Relaxed structures from a DFT study of an O vacancy near the interface of amorphous HfO2 on amorphous InGaZnO4

They can include metastable forms and reference structures, such as a clean host or a free molecule. Learned potentials proposed many of the starting structures, and made any amorphous part.

A periodic cell (Ga40Hf80In40O319Zn40), relaxed in HSE06:
519
Lattice="11 11 0 -11 11 0 0 0 26.3517" pbc="T T T"
O -3.121 12.077 0.036
O 7.939 12.092 0.047
O -4.942 8.423 0.113
O 6.069 8.417 0.09
In 1.718 9.336 0.25
In -9.288 9.332 0.251
O 4.355 5.741 0.412
O 4.362 16.746 0.424
O -5.811 11.093 0.454
O 5.195 11.108 0.486
O -7.567 8.3 0.65
Ga 0.85 4.338 0.692
O 3.434 8.293 0.657
Ga 0.848 15.35 0.735
O -0.629 5.598 0.834
In -1.379 2.096 0.936
In -1.479 13.163 0.908
O -0.627 16.622 0.881
Zn -5.762 13.034 0.996
Zn 5.214 13.049 1.038
O 0.188 7.971 1.123
O 0.182 18.988 1.124
O -3.336 9.809 1.506
O 7.664 9.805 1.5
Zn -4.044 7.466 1.586
Zn 6.972 7.5 1.59
O -3.817 5.405 1.672
O -3.821 16.433 1.69
In -6.158 9.576 1.804
In 4.842 9.58 1.816
In -1.306 9.537 1.867
O -10.262 10.312 1.852
O 0.735 10.298 1.858
In -9.108 12.043 1.905
In 1.862 12.049 1.947
In -1.302 20.548 1.889
O 0.736 2.828 1.956
O 1.833 5.373 1.954
O 0.772 13.868 2.013
O 1.836 16.396 1.976
Zn -3.727 11.609 2.071
Zn 7.272 11.615 2.053
Ga -1.999 5.499 2.189
In 3.633 6.616 2.193
O 3.632 13.148 2.232
O -7.354 13.162 2.189
Ga -2.007 16.527 2.232
In 3.629 17.617 2.194
O -2.236 7.44 2.296
O -2.228 18.466 2.323
O -4.382 13.434 2.355
O 6.616 13.424 2.386
Ga 0.649 6.77 2.462
Ga 0.645 17.788 2.47
O -1.763 3.656 2.624
O -1.77 14.685 2.642
O 9.264 11.848 2.671
O -1.75 11.898 2.662
O -5.658 7.757 2.773
O 5.35 7.761 2.768
O 3.198 10.443 2.815
O -7.799 10.457 2.805
Zn 2.958 3.795 2.882
Zn 2.935 14.79 2.901
Zn -4.796 15.221 2.936
Zn 6.197 15.221 2.944
O 1.978 7.832 3.108
O 1.981 18.853 3.102
O -5.157 10.854 3.377
O 5.849 10.85 3.392
O 4.498 4.913 3.45
O 4.491 15.904 3.457
O -0.549 5.918 3.602
Ga -9.366 9.637 3.58
Ga 1.635 9.622 3.575
O -0.538 16.943 3.635
Zn -6.775 11.935 3.709
Zn 4.219 11.918 3.732
In 0.099 3.844 3.783
In 0.089 14.86 3.812
O -0.73 9.29 3.919
Zn -2.841 13.459 3.865
Zn 8.151 13.453 3.864
O -0.698 20.29 3.939
O -9.786 11.61 4.104
O 1.208 11.602 4.107
O -3.375 5.985 4.533
In -1.92 7.592 4.499
O -3.342 16.991 4.533
In -1.893 18.601 4.534
O 1.99 4.034 4.553
In -0.823 11.364 4.598
In 10.188 11.36 4.619
O 1.981 15.024 4.585
In -5.237 7.188 4.747
In 5.788 7.202 4.744
Ga -4.178 10.38 4.833
Ga 6.829 10.386 4.848
O 3.68 6.871 4.93
O 3.657 17.848 4.94
O -3.744 8.648 4.963
O 7.277 8.657 4.971
O -4.249 14.295 5.02
O 6.752 14.275 5.035
O -0.809 2.629 5.175
O -2.849 11.672 5.224
O 8.166 11.669 5.242
O -0.825 13.64 5.194
O -8.923 9.452 5.427
O 2.075 9.452 5.423
O -7.279 12.704 5.392
O 3.719 12.669 5.426
In 3.622 4.875 5.529
In 3.61 15.854 5.55
Ga -3.772 4.815 5.9
Ga -3.758 15.826 5.9
Ga -8.021 8.024 6.13
Ga 3.006 8.041 6.131
In -8.991 11.62 6.106
In 1.999 11.591 6.125
Zn 5.414 13.146 6.081
Zn -5.592 13.168 6.066
O -5.395 5.614 6.301
O 5.634 5.653 6.3
O -5.061 11.085 6.3
O 5.96 11.081 6.329
O -1.108 7.484 6.431
O -0.065 10.727 6.489
O -1.111 18.491 6.483
O -0.034 21.732 6.515
O -6.275 8.468 6.728
O 4.745 8.48 6.738
Zn 0.358 8.781 6.757
Zn 0.359 19.784 6.794
Ga -0.402 3.034 6.933
Ga -0.414 14.026 6.956
Ga -3.3 11.958 7.084
Ga 7.717 11.952 7.106
O 1.793 7.434 7.341
O 0.071 4.75 7.352
O -2.682 4.862 7.383
O 0.037 15.744 7.412
O -2.698 15.869 7.406
O 1.783 18.416 7.364
O 3.312 4.566 7.54
Ga -1.25 6.059 7.538
Ga -6.143 10.144 7.46
Ga 4.866 10.147 7.501
O 0.965 1.922 7.613
O 0.947 12.893 7.613
O 3.265 15.512 7.561
Ga -1.272 17.071 7.596
Zn -5.501 6.944 7.741
O -7.878 10.725 7.722
O -4.558 13.232 7.701
O 6.453 13.23 7.718
O -1.828 2.147 7.766
Zn 5.561 6.976 7.755
O 3.117 10.69 7.764
O -1.853 13.141 7.772
O -2.59 10.544 8.019
Zn 1.728 5.624 8.05
O 8.47 10.565 8.052
Zn 1.706 16.594 8.087
In -0.671 11.341 8.44
In 10.376 11.382 8.458
O -3.861 7.236 8.684
O 7.201 7.269 8.717
O 0.573 9.521 8.806
In -3.234 3.446 8.945
O 0.587 20.527 8.867
O -5.268 10.419 9.016
O 5.789 10.412 9.027
In -3.253 14.446 8.954
Zn 1.923 2.337 9.205
In -3.493 9.156 9.235
Zn 1.96 13.249 9.178
Ga 4.173 4.571 9.267
O 4.525 6.498 9.309
O -0.736 6.609 9.268
In 7.566 9.19 9.269
Ga -8.645 10.041 9.277
Ga 2.349 9.974 9.327
Ga 4.153 15.514 9.267
O 4.452 17.426 9.267
O -0.744 17.625 9.334
Zn -5.603 12.392 9.426
Zn 5.472 12.384 9.462
O -7.155 13.701 9.513
O 3.86 13.666 9.553
O 2.431 5.451 10.013
Ga -0.127 8.272 9.993
O -4.938 15.499 9.992
O 6.058 15.457 10.001
O -7.441 8.917 10.065
O 3.645 8.959 10.148
O 2.351 16.359 10.11
Ga -0.108 19.288 10.07
O 1.976 11.431 10.328
O -8.954 11.524 10.286
O 7.17 12.94 10.303
O -3.987 13.03 10.334
O -1.12 11.88 10.383
O 10.086 11.907 10.433
O -1.924 3.915 10.527
O -1.78 8.897 10.485
In -4.703 6.577 10.565
In 6.304 6.596 10.583
Ga 3.161 7.173 10.621
O -1.967 14.936 10.558
Ga 3.122 18.105 10.554
O -1.723 19.966 10.597
Ga -1.402 5.662 10.729
Ga -1.387 16.659 10.784
O 1.262 2.918 10.982
O 1.37 7.984 11.032
O -4.576 8.735 11.04
O 1.263 13.731 10.954
O 6.533 8.781 11.099
Ga -6.114 9.799 11.132
O 1.356 18.829 11.098
Ga 4.97 9.842 11.235
O 4.931 11.678 11.246
O -6.072 11.63 11.262
In -2.883 11.702 11.393
Zn 0.424 11.585 11.537
In 8.335 11.731 11.47
Ga 1.84 4.588 11.6
O -2.823 6.405 11.587
Zn -10.404 11.414 11.6
In 3.259 12.787 11.585
In -7.688 12.851 11.576
Ga 1.649 15.374 11.634
O -2.847 17.375 11.629
Zn 6.666 14.26 11.745
Zn -4.49 14.41 11.743
O 0.014 5.242 11.812
O -6.507 6.682 11.866
O -0.05 16.157 11.949
O 3.659 3.86 12.042
O 4.594 6.777 11.956
In -0.717 3.237 12.202
O 3.41 14.867 12.182
In -2.204 8.502 12.525
O -0.259 9.878 12.464
In -1.279 14.222 12.47
In -2.516 19.391 12.508
O 0.248 20.849 12.633
O 2.238 5.977 12.895
Ga 1.111 8.606 12.912
O -6.652 9.387 12.86
O -3.207 13.208 12.917
Ga 4.402 16.186 12.894
Ga 4.045 5.353 13.036
O 4.537 9.586 12.997
O 8.176 10.434 13.033
O -3.165 10.517 13.013
O 7.562 12.996 12.988
Ga 0.998 19.225 12.98
O 6.133 15.515 13.133
O -0.376 1.45 13.158
O -0.346 12.548 13.2
O -0.36 7.455 13.347
O -8.466 11.919 13.263
O 2.485 11.923 13.302
O -4.874 15.583 13.261
O -0.662 18.402 13.379
O 1.992 17.615 13.466
O 1.093 3.717 13.595
Zn -3.14 5.756 13.584
Zn 5.379 8.039 13.602
Zn -5.271 8.336 13.554
O 1.116 14.855 13.651
Zn -3.257 16.79 13.741
O -3.569 7.656 13.794
O -1.485 4.525 13.853
O 7.187 7.598 13.884
Zn 10.083 10.601 13.942
Hf 0.398 5.687 13.988
Zn 2.932 10.003 13.963
Zn -0.815 10.741 14.025
O -1.666 15.565 14.041
Zn -7.769 10.251 14.106
Hf 0.201 16.671 14.146
Hf 1.304 1.949 14.455
Hf 1.334 13.045 14.456
Hf -3.691 11.907 14.607
Hf 7.289 11.919 14.671
O 4.24 16.425 14.746
O 1.844 19.775 14.736
O 4.241 5.268 14.859
O -5.462 13.149 15.065
O 5.529 13.183 15.183
O -6.232 8.111 15.331
Hf -5.196 15.114 15.277
Hf 3 18.08 15.266
O -2.169 10.839 15.414
Hf 5.715 15.181 15.366
O -3.581 5.107 15.488
O 4.632 7.826 15.466
O 8.805 10.796 15.466
O -10.477 11.201 15.493
O 0.545 11.208 15.504
O 1.789 5.814 15.746
O -5.003 10.775 15.737
O -2.699 13.345 15.726
O 8.349 13.313 15.712
O -0.713 5.955 15.764
O 5.914 10.725 15.752
O -3.643 16.207 15.841
O -8.257 13.44 15.851
O 2.755 13.428 15.896
O 1.646 16.625 15.857
O -0.809 16.969 15.939
O 0.013 2.696 15.957
Hf -1.773 4.226 16.02
O 3.165 10.525 15.955
O -7.75 10.658 16.023
O -0.021 13.699 15.956
Hf -1.79 15.204 16.217
Hf 3.664 6.363 16.508
Hf 4.395 12.106 16.532
Hf -6.558 12.17 16.53
Hf -1.126 12.101 16.588
Hf 9.883 12.079 16.565
Hf 5.719 8.959 16.74
Hf 1.305 20.693 16.691
Hf -5.164 8.985 16.792
Hf 1.328 9.786 16.837
O -3.483 8.001 16.953
O 7.399 8.006 17.027
O -0.236 8.289 17.062
O 2.403 18.831 17.135
O -0.222 19.235 17.146
O 2.379 7.924 17.234
O -5.934 15.544 17.179
Hf 0.544 6.429 17.276
O 5.506 15.346 17.33
Hf 1.719 3.262 17.444
Hf 1.744 14.336 17.501
Hf 0.593 17.392 17.454
O -0.049 4.364 17.6
O -0.116 15.316 17.644
O -2.616 4.677 17.831
O 10.429 10.58 17.85
O 4.897 7.283 17.936
O -0.48 10.629 17.855
O -5.9 7.421 17.964
O 5.764 12.431 18.025
O -5.177 12.55 17.986
O -2.669 15.542 18.017
Hf -1.962 8.755 18.148
Hf -4.096 17.034 18.072
Hf -4.235 6.093 18.17
Hf -1.972 19.77 18.155
O -1.701 1.975 18.288
O -8.777 10.264 18.339
O -1.671 12.963 18.325
O -7.566 13.287 18.256
O 3.449 13.307 18.284
O 2.232 5.29 18.361
O 2.262 10.407 18.406
O 5.077 9.876 18.476
O -5.939 9.979 18.47
O -3.044 10.415 18.522
O 7.946 10.413 18.599
O 2.108 16.123 18.564
O 0.991 1.96 18.671
O 1.012 13.094 18.808
Hf -7.472 8.51 19.013
Hf 3.494 8.596 19.127
Hf 5.221 14.224 19.13
Hf -5.819 14.255 19.1
Hf -1.173 3.786 19.202
O -0.378 6.221 19.238
O -2.865 7.21 19.225
O -2.817 18.128 19.179
Hf -1.103 14.744 19.346
O -0.389 17.076 19.339
O -5.091 16.217 19.588
O -5.147 5.299 19.71
Hf -4.704 11.293 19.72
Hf 6.319 11.273 19.744
Hf -1.319 11.404 19.679
Hf 9.672 11.444 19.651
Hf -8.473 11.825 19.691
O 1.66 18.764 19.683
O 1.654 7.885 19.773
Hf 2.568 11.934 19.771
O -1.023 9.059 19.97
O -1.039 19.925 19.976
O -4.213 13.488 20.14
O 6.843 13.514 20.139
Hf 1.392 5.842 20.258
O -6.471 12.274 20.345
O -2.368 4.778 20.437
O 4.565 12.302 20.392
Hf 1.403 16.761 20.385
O 0.451 4.092 20.606
O -8.015 9.924 20.603
O -10.487 11.163 20.606
O -2.321 15.739 20.569
O -1.29 2.255 20.719
O -6.75 7.607 20.658
O 4.27 7.607 20.678
O 3.034 9.992 20.665
O 0.533 11.211 20.671
O -1.295 13.186 20.787
O -6.821 14.848 20.758
O 4.187 14.836 20.787
O 0.435 15.046 20.797
Hf -1.732 6.657 20.892
O -2.917 11.179 20.906
O 8.112 11.209 20.938
Hf -1.724 17.663 20.93
Hf 0.785 20.117 21.034
Hf 0.742 9.175 21.127
O -5.016 9.928 21.415
O 5.995 9.932 21.419
O -8.746 13.024 21.366
O 2.291 13.038 21.475
Hf 4.661 5.725 21.594
Hf 4.683 16.726 21.595
Hf -3.414 3.56 21.718
O 0.156 7.024 21.718
Hf -3.509 14.539 21.702
O 0.175 18.026 21.747
O -3.092 18.824 21.835
Hf 0.372 2.316 21.857
O 2.529 5.923 21.91
O -3.03 7.828 21.874
Hf 0.382 13.242 21.913
O 2.56 16.94 21.997
Hf -6.813 9.222 22.24
O -4.488 16.23 22.243
O -4.472 5.208 22.268
Hf 4.205 9.258 22.297
Hf -6.888 13.332 22.297
Hf -3.116 9.782 22.384
Hf 7.919 9.77 22.366
Hf 4.167 13.365 22.351
O 2.096 8.681 22.619
O -0.906 9.566 22.578
O 2.076 19.697 22.593
O -0.917 20.548 22.56
O -2.055 5.568 22.784
O -6.976 11.234 22.821
O 4.078 11.255 22.873
O -4.865 13.433 22.862
O 6.218 13.452 22.872
O -2.043 16.681 22.875
O -5.898 7.384 23.067
O 5.091 7.399 23.094
O -2.206 2.864 23.201
O 4.139 4.303 23.182
O -2.332 13.937 23.24
O 4.173 15.298 23.218
O 0.571 0.865 23.421
Hf 1.547 6.93 23.401
O 0.445 3.452 23.499
Hf -3.751 6.723 23.544
O 0.611 11.821 23.484
Hf 1.534 17.975 23.454
O 0.374 14.389 23.562
Hf -3.754 17.742 23.553
O -2.493 11.121 23.992
O 8.524 11.119 23.995
O -3.777 8.78 24.093
O 7.259 8.785 24.086
Hf -1.314 4.446 24.324
O -7.747 13.126 24.273
O 3.268 13.14 24.323
Hf -1.325 15.431 24.349
Hf -0.616 10.433 24.4
Hf 10.412 10.423 24.359
O -7.012 9.273 24.473
O 3.991 9.295 24.514
Hf 7.393 12.979 24.534
O 0.108 6.038 24.565
O -4.885 11.332 24.56
O 6.137 11.347 24.599
Hf -3.712 13.022 24.572
O 0.091 17.034 24.595
O 2.969 6.341 24.656
O 2.959 17.359 24.692
O -5.094 5.881 24.894
O 0.615 8.659 24.902
Hf -6.879 11.244 24.852
Hf 4.139 11.272 24.902
O -5.114 16.847 24.873
O 0.625 19.643 24.89
Hf 1.2 2.074 24.974
Hf 1.194 13.066 25.035
Hf 3.987 4.371 25.154
O -2.465 6.38 25.17
Hf 3.965 15.371 25.187
Hf -6.409 7.436 25.312
Hf 4.58 7.434 25.319
O -2.52 17.375 25.261
O -2.831 3.668 25.474
O -2.783 14.627 25.593
O -5.455 14.087 25.722
Hf -0.827 7.294 25.836
Hf -3.735 10.041 25.778
Hf 7.293 10.037 25.777
O 5.506 14.121 25.797
O -0.171 0.787 25.903
O -0.295 3.319 25.904
O -1.712 9.25 25.876
O -0.214 11.806 25.939
Hf -0.85 18.287 25.857
O -1.693 20.259 25.865
O 2.236 3.71 25.976
O -0.287 14.339 25.956
O 2.224 14.714 26.009
O -8.612 11.387 26.1
O 2.377 11.396 26.132
Zn -4.161 15.842 26.243
Zn -4.231 4.767 26.252
